Relaxed structures from a DFT study of NiCp adsorbed on Al/Ni-terminated NiAl(110) precovered with 0.6 Ni(Cp) per nm²

They can include metastable forms and reference structures, such as a clean host or a free molecule. Learned potentials proposed many of the starting structures, and made any amorphous part.

A slab (Al56C10H10Ni58), relaxed in rev-vdW-DF2 with the first 56 atoms held:
134
Lattice="14.112 0 0 -4.704 11.6418 0 0 0 22.5" pbc="T T F"
Ni 0 0 6
Ni 7.056 0 6
Al 4.704 0.832 6
Al 11.76 0.832 6
Ni 2.352 1.663 6
Ni 9.408 1.663 6
Al 0 2.495 6
Al 7.056 2.495 6
Ni 4.704 3.326 6
Ni 11.76 3.326 6
Al 2.352 4.158 6
Al 9.408 4.158 6
Ni 0 4.989 6
Ni 7.056 4.989 6
Al -2.352 5.821 6
Al 4.704 5.821 6
Ni 2.352 6.652 6
Ni 9.408 6.652 6
Al 0 7.484 6
Al 7.056 7.484 6
Ni -2.352 8.316 6
Ni 4.704 8.316 6
Al 2.352 9.147 6
Al 9.408 9.147 6
Ni 0 9.979 6
Ni 7.056 9.979 6
Al -2.352 10.81 6
Al 4.704 10.81 6
Ni 3.528 0 8.037
Ni 10.584 0 8.037
Al 1.176 0.832 8.037
Al 8.232 0.832 8.037
Ni 5.88 1.663 8.037
Ni 12.936 1.663 8.037
Al 3.528 2.495 8.037
Al 10.584 2.495 8.037
Ni 1.176 3.326 8.037
Ni 8.232 3.326 8.037
Al -1.176 4.158 8.037
Al 5.88 4.158 8.037
Ni 3.528 4.989 8.037
Ni 10.584 4.989 8.037
Al 1.176 5.821 8.037
Al 8.232 5.821 8.037
Ni -1.176 6.652 8.037
Ni 5.88 6.652 8.037
Al 3.528 7.484 8.037
Al 10.584 7.484 8.037
Ni 1.176 8.316 8.037
Ni 8.232 8.316 8.037
Al -1.176 9.147 8.037
Al 5.88 9.147 8.037
Ni -3.528 9.979 8.037
Ni 3.528 9.979 8.037
Al 1.176 10.81 8.037
Al 8.232 10.81 8.037
Ni 7.056 0 10.049
Al 11.749 0.809 10.041
Ni 9.4 1.652 10.042
Ni 4.722 3.329 10.032
Al 2.374 4.182 10.028
Ni 7.052 4.966 10.034
Al 4.704 5.821 10.044
Ni 2.355 6.677 10.034
Al 7.034 7.46 10.029
Ni 4.685 8.314 10.032
Ni 0.008 9.99 10.041
Al -2.341 10.834 10.041
Ni 0 0.001 10.088
Al 4.709 0.841 10.062
Ni 2.344 1.678 10.063
Al -0.001 2.492 10.139
Al 7.059 2.485 10.066
Ni 11.769 3.324 10.059
Al 9.408 4.15 10.069
Ni -0.009 4.988 10.058
Al -2.352 5.822 10.066
Ni 9.416 6.655 10.059
Al 0 7.493 10.069
Ni -2.362 8.319 10.059
Al 2.348 9.157 10.066
Al 9.409 9.151 10.14
Ni 7.064 9.964 10.063
Al 4.699 10.802 10.062
Ni 3.531 0.041 11.985
Ni 12.796 1.52 12.021
Ni 5.888 1.66 11.997
Ni 8.221 3.302 11.997
Ni 1.34 3.454 11.994
Ni 3.563 5.023 11.976
Ni 10.597 4.993 11.982
Ni 5.844 6.62 11.976
Ni -1.19 6.651 11.981
Ni 8.067 8.189 11.995
Ni 1.186 8.342 11.997
Ni 3.519 9.983 11.997
Ni -3.387 10.126 12.02
Ni 5.876 11.603 11.985
Al 8.238 0.818 12.207
Al 3.574 2.515 12.187
Al 10.558 2.486 12.184
Al -1.158 4.124 12.232
Al 5.883 4.15 12.208
Al 8.221 5.771 12.171
Al 1.186 5.873 12.17
Al 3.524 7.493 12.208
Al 10.565 7.52 12.234
Al 5.833 9.129 12.187
Al -1.151 9.157 12.184
Al 1.169 10.826 12.207
Al 1.144 0.934 12.309
Al 8.263 10.711 12.306
Ni -0.029 2.596 13.766
Ni 9.436 9.055 13.763
H -0.587 5.065 15.197
H 10.016 6.607 15.223
C -0.33 4.015 15.32
H 1.917 4.043 15.32
H 7.5 7.604 15.328
C 9.747 7.656 15.333
H 11.772 3.014 15.449
C 0.992 3.477 15.396
C 8.419 8.18 15.4
C 12.856 2.933 15.461
C -3.451 8.749 15.464
H -2.366 8.68 15.456
C -0.507 1.731 15.628
C 0.885 2.066 15.591
C 8.511 9.595 15.58
C 9.899 9.945 15.616
H 1.723 1.383 15.712
H 7.666 10.271 15.69
H -3.801 10.941 15.744
H 13.182 0.742 15.768

A slab (Al56C10H10Ni58), relaxed in rev-vdW-DF2 with the first 56 atoms held:
134
Lattice="14.112 0 0 -4.704 11.6418 0 0 0 22.5" pbc="T T F"
Ni 0 0 6
Ni 7.056 0 6
Al 4.704 0.832 6
Al 11.76 0.832 6
Ni 2.352 1.663 6
Ni 9.408 1.663 6
Al 0 2.495 6
Al 7.056 2.495 6
Ni 4.704 3.326 6
Ni 11.76 3.326 6
Al 2.352 4.158 6
Al 9.408 4.158 6
Ni 0 4.989 6
Ni 7.056 4.989 6
Al -2.352 5.821 6
Al 4.704 5.821 6
Ni 2.352 6.652 6
Ni 9.408 6.652 6
Al 0 7.484 6
Al 7.056 7.484 6
Ni -2.352 8.316 6
Ni 4.704 8.316 6
Al 2.352 9.147 6
Al 9.408 9.147 6
Ni 0 9.979 6
Ni 7.056 9.979 6
Al -2.352 10.81 6
Al 4.704 10.81 6
Ni 3.528 0 8.037
Ni 10.584 0 8.037
Al 1.176 0.832 8.037
Al 8.232 0.832 8.037
Ni 5.88 1.663 8.037
Ni 12.936 1.663 8.037
Al 3.528 2.495 8.037
Al 10.584 2.495 8.037
Ni 1.176 3.326 8.037
Ni 8.232 3.326 8.037
Al -1.176 4.158 8.037
Al 5.88 4.158 8.037
Ni 3.528 4.989 8.037
Ni 10.584 4.989 8.037
Al 1.176 5.821 8.037
Al 8.232 5.821 8.037
Ni -1.176 6.652 8.037
Ni 5.88 6.652 8.037
Al 3.528 7.484 8.037
Al 10.584 7.484 8.037
Ni 1.176 8.316 8.037
Ni 8.232 8.316 8.037
Al -1.176 9.147 8.037
Al 5.88 9.147 8.037
Ni -3.528 9.979 8.037
Ni 3.528 9.979 8.037
Al 1.176 10.81 8.037
Al 8.232 10.81 8.037
Ni 2.352 1.663 10.025
Ni 11.753 3.329 10.05
Al 2.327 4.148 10.035
Ni -0.023 4.991 10.041
Al 7.056 7.484 10.014
Ni 0.024 9.976 10.041
Al -2.326 10.82 10.035
Ni 2.36 11.638 10.05
Al 4.715 0.835 10.062
Al 11.763 0.834 10.069
Ni 9.408 1.663 10.051
Al -0.011 2.49 10.062
Al 7.053 2.492 10.069
Ni 4.71 3.333 10.059
Al 9.402 4.158 10.074
Ni 7.036 4.973 10.053
Al 4.691 5.815 10.101
Al 11.752 5.825 10.07
Ni 2.356 6.658 10.063
Ni 9.427 6.662 10.055
Al 0 7.484 10.073
Ni -2.355 8.31 10.063
Ni 4.686 8.305 10.055
Al 2.36 9.142 10.07
Al 9.421 9.152 10.1
Ni 7.077 9.995 10.053
Al 4.711 10.81 10.075
Ni 9.402 11.634 10.059
Ni 3.559 0.008 11.982
Ni 10.615 0.009 11.998
Ni 12.937 1.647 11.996
Ni 5.88 1.678 11.995
Ni 1.146 3.317 11.982
Ni 8.202 3.317 11.998
Ni 3.402 4.909 11.985
Ni 10.584 5.008 11.996
Ni -1.206 6.656 11.995
Ni 5.96 6.704 11.974
Ni 1.207 8.311 11.995
Ni 8.154 8.263 11.976
Ni 3.529 9.959 11.996
Ni -3.402 10.057 11.984
Al 8.24 0.82 12.199
Al 1.189 0.852 12.176
Al 3.516 2.474 12.176
Al 10.576 2.505 12.199
Al -1.19 4.152 12.204
Al 1.133 5.822 12.18
Al 8.242 5.801 12.162
Al -1.132 9.145 12.179
Al 5.871 9.167 12.162
Al 1.191 10.815 12.204
Al 5.843 4.19 12.289
Al 3.55 7.438 12.297
Al 10.563 7.528 12.296
Al 8.271 10.777 12.291
Ni 4.686 5.804 13.799
Ni 9.431 9.162 13.8
H 3.186 3.97 15.431
H -3.106 10.951 15.409
H 5.892 3.783 15.494
C 5.312 4.703 15.494
C 3.885 4.802 15.475
C 5.843 6.031 15.546
C 3.535 6.186 15.524
H 2.526 6.591 15.536
H -2.524 8.312 15.513
C -3.521 8.747 15.512
C -3.83 10.142 15.464
C 8.859 10.283 15.501
H 8.308 11.221 15.506
H 6.897 6.293 15.567
C 4.747 6.947 15.568
H 9.262 6.941 15.625
H 4.811 8.032 15.616
C 9.358 8.023 15.572
H 7.227 8.743 15.599
C 8.289 8.972 15.562

A slab (Al56C10H10Ni58), relaxed in rev-vdW-DF2 with the first 56 atoms held:
134
Lattice="14.112 0 0 -4.704 11.6418 0 0 0 22.5" pbc="T T F"
Ni 0 0 6
Ni 7.056 0 6
Al 4.704 0.832 6
Al 11.76 0.832 6
Ni 2.352 1.663 6
Ni 9.408 1.663 6
Al 0 2.495 6
Al 7.056 2.495 6
Ni 4.704 3.326 6
Ni 11.76 3.326 6
Al 2.352 4.158 6
Al 9.408 4.158 6
Ni 0 4.989 6
Ni 7.056 4.989 6
Al -2.352 5.821 6
Al 4.704 5.821 6
Ni 2.352 6.652 6
Ni 9.408 6.652 6
Al 0 7.484 6
Al 7.056 7.484 6
Ni -2.352 8.316 6
Ni 4.704 8.316 6
Al 2.352 9.147 6
Al 9.408 9.147 6
Ni 0 9.979 6
Ni 7.056 9.979 6
Al -2.352 10.81 6
Al 4.704 10.81 6
Ni 3.528 0 8.037
Ni 10.584 0 8.037
Al 1.176 0.832 8.037
Al 8.232 0.832 8.037
Ni 5.88 1.663 8.037
Ni 12.936 1.663 8.037
Al 3.528 2.495 8.037
Al 10.584 2.495 8.037
Ni 1.176 3.326 8.037
Ni 8.232 3.326 8.037
Al -1.176 4.158 8.037
Al 5.88 4.158 8.037
Ni 3.528 4.989 8.037
Ni 10.584 4.989 8.037
Al 1.176 5.821 8.037
Al 8.232 5.821 8.037
Ni -1.176 6.652 8.037
Ni 5.88 6.652 8.037
Al 3.528 7.484 8.037
Al 10.584 7.484 8.037
Ni 1.176 8.316 8.037
Ni 8.232 8.316 8.037
Al -1.176 9.147 8.037
Al 5.88 9.147 8.037
Ni -3.528 9.979 8.037
Ni 3.528 9.979 8.037
Al 1.176 10.81 8.037
Al 8.232 10.81 8.037
Ni -0.005 0.015 10.027
Ni 9.425 1.665 10.038
Al 7.078 2.514 10.036
Al 4.682 5.802 10.035
Ni 2.335 6.651 10.038
Ni -2.347 8.301 10.027
Al 9.415 9.158 10.027
Al -2.359 10.8 10.026
Al 4.706 0.822 10.127
Al 11.763 0.834 10.071
Ni 2.362 1.664 10.06
Al 0.002 2.501 10.07
Ni 4.687 3.298 10.051
Ni 11.762 3.326 10.051
Al 2.345 4.148 10.057
Al 9.415 4.168 10.057
Ni -0.002 4.99 10.05
Ni 7.073 5.018 10.05
Al 11.758 5.815 10.07
Ni 9.397 6.652 10.06
Al -0.003 7.482 10.071
Al 7.053 7.493 10.126
Ni 4.707 8.319 10.065
Al 2.35 9.152 10.073
Ni 0.012 9.981 10.063
Ni 7.043 9.976 10.063
Al 4.706 10.806 10.073
Ni 2.348 11.639 10.065
Ni 6.029 1.746 11.992
Ni 12.936 1.682 11.998
Ni 1.203 3.325 11.996
Ni 8.264 3.375 11.979
Ni 3.496 4.941 11.978
Ni 10.557 4.991 11.996
Ni -1.176 6.635 11.998
Ni 5.73 6.569 11.993
Ni 1.167 8.335 11.994
Ni 8.377 8.416 12.004
Ni -3.528 9.979 11.958
Ni 3.528 9.979 11.995
Ni -1.322 11.54 12.005
Ni 5.89 11.623 11.993
Al 1.145 0.836 12.187
Al 8.278 0.841 12.183
Al 10.588 2.494 12.204
Al -1.176 4.158 12.201
Al 5.88 4.158 12.152
Al 1.172 5.822 12.204
Al 3.483 7.475 12.184
Al 10.615 7.48 12.186
Al -1.187 9.116 12.186
Al 8.243 10.842 12.185
Al 3.56 2.437 12.28
Al 8.2 5.88 12.281
Al 5.902 9.109 12.275
Al 1.153 10.85 12.276
Ni 4.716 0.823 13.771
Ni 7.039 7.495 13.771
H 6.413 2.438 15.434
C 5.806 0.277 15.493
H 2.453 0.561 15.531
C 3.531 0.7 15.514
C 5.621 1.694 15.466
C 4.215 1.958 15.484
H 3.747 2.94 15.495
H 5.705 5.603 15.483
H 8.42 5.622 15.503
C 6.34 6.486 15.491
C 7.772 6.496 15.487
C 5.888 7.841 15.506
C 8.202 7.861 15.492
H 4.851 8.17 15.521
H 9.233 8.207 15.486
C 7.041 8.692 15.507
H 7.031 9.78 15.525
H -0.391 10.236 15.549
C -0.192 11.305 15.522
H 2.057 11.397 15.503

A slab (Al56C10H10Ni58), relaxed in rev-vdW-DF2 with the first 56 atoms held:
134
Lattice="14.112 0 0 -4.704 11.6418 0 0 0 22.5" pbc="T T F"
Ni 0 0 6
Ni 7.056 0 6
Al 4.704 0.832 6
Al 11.76 0.832 6
Ni 2.352 1.663 6
Ni 9.408 1.663 6
Al 0 2.495 6
Al 7.056 2.495 6
Ni 4.704 3.326 6
Ni 11.76 3.326 6
Al 2.352 4.158 6
Al 9.408 4.158 6
Ni 0 4.989 6
Ni 7.056 4.989 6
Al -2.352 5.821 6
Al 4.704 5.821 6
Ni 2.352 6.652 6
Ni 9.408 6.652 6
Al 0 7.484 6
Al 7.056 7.484 6
Ni -2.352 8.316 6
Ni 4.704 8.316 6
Al 2.352 9.147 6
Al 9.408 9.147 6
Ni 0 9.979 6
Ni 7.056 9.979 6
Al -2.352 10.81 6
Al 4.704 10.81 6
Ni 3.528 0 8.037
Ni 10.584 0 8.037
Al 1.176 0.832 8.037
Al 8.232 0.832 8.037
Ni 5.88 1.663 8.037
Ni 12.936 1.663 8.037
Al 3.528 2.495 8.037
Al 10.584 2.495 8.037
Ni 1.176 3.326 8.037
Ni 8.232 3.326 8.037
Al -1.176 4.158 8.037
Al 5.88 4.158 8.037
Ni 3.528 4.989 8.037
Ni 10.584 4.989 8.037
Al 1.176 5.821 8.037
Al 8.232 5.821 8.037
Ni -1.176 6.652 8.037
Ni 5.88 6.652 8.037
Al 3.528 7.484 8.037
Al 10.584 7.484 8.037
Ni 1.176 8.316 8.037
Ni 8.232 8.316 8.037
Al -1.176 9.147 8.037
Al 5.88 9.147 8.037
Ni -3.528 9.979 8.037
Ni 3.528 9.979 8.037
Al 1.176 10.81 8.037
Al 8.232 10.81 8.037
Ni 0.018 0.002 10.038
Al 11.783 0.851 10.035
Al 9.385 4.138 10.035
Ni 7.039 4.987 10.038
Ni 2.357 6.638 10.027
Al 0.007 7.494 10.027
Al 2.345 9.137 10.027
Ni -0.005 9.993 10.027
Ni 7.067 0 10.06
Al 4.706 0.838 10.07
Ni 9.39 1.634 10.05
Ni 2.354 1.663 10.051
Al 0.007 2.505 10.057
Al 7.049 2.484 10.057
Ni 4.702 3.326 10.051
Ni 11.778 3.355 10.05
Al 2.35 4.152 10.07
Ni -0.011 4.989 10.06
Al -2.354 5.83 10.127
Al 4.701 5.819 10.071
Ni 9.411 6.656 10.063
Al 7.054 7.489 10.072
Ni -2.364 8.313 10.063
Ni 4.716 8.318 10.063
Al 9.41 9.143 10.072
Ni 7.053 9.975 10.065
Al -2.349 10.812 10.072
Al 4.706 10.8 10.127
Ni 3.527 0.019 11.998
Ni 10.733 0.084 11.992
Ni 5.907 1.661 11.996
Ni 12.967 1.713 11.978
Ni 1.149 3.33 11.995
Ni 8.2 3.277 11.979
Ni 10.433 4.906 11.991
Ni 3.528 4.972 11.998
Ni 5.87 6.673 11.992
Ni -1.032 6.753 12.007
Ni 1.176 8.316 11.958
Ni 8.232 8.316 11.994
Ni 3.382 9.879 12.006
Ni -3.519 9.959 11.992
Al 10.584 2.495 12.15
Al 1.179 0.832 12.204
Al 3.527 2.495 12.201
Al 5.876 4.159 12.205
Al 1.206 5.817 12.187
Al 8.186 5.812 12.182
Al 3.517 7.453 12.186
Al -1.165 9.179 12.185
Al 1.145 10.815 12.187
Al 8.277 10.821 12.182
Al 8.264 0.773 12.282
Al -1.21 4.218 12.283
Al 10.605 7.446 12.274
Al 5.857 9.187 12.275
Ni 11.734 5.833 13.772
Ni 4.722 10.801 13.772
H 10.909 0.96 15.45
C 10.213 0.124 15.475
C 8.784 0.212 15.492
H 8.198 1.128 15.512
H 10.388 3.937 15.461
H -1.007 3.962 15.51
C -1.657 4.834 15.491
C 11.023 4.82 15.48
C -1.232 6.201 15.504
C 10.566 6.173 15.496
H -0.202 6.55 15.508
H 9.528 6.497 15.503
C -2.397 7.028 15.511
H -2.411 8.115 15.533
H 4.598 8.528 15.536
C 4.661 9.613 15.514
H 6.881 9.987 15.498
H 2.507 10.246 15.521
C 5.869 10.384 15.493
C 3.559 10.521 15.51
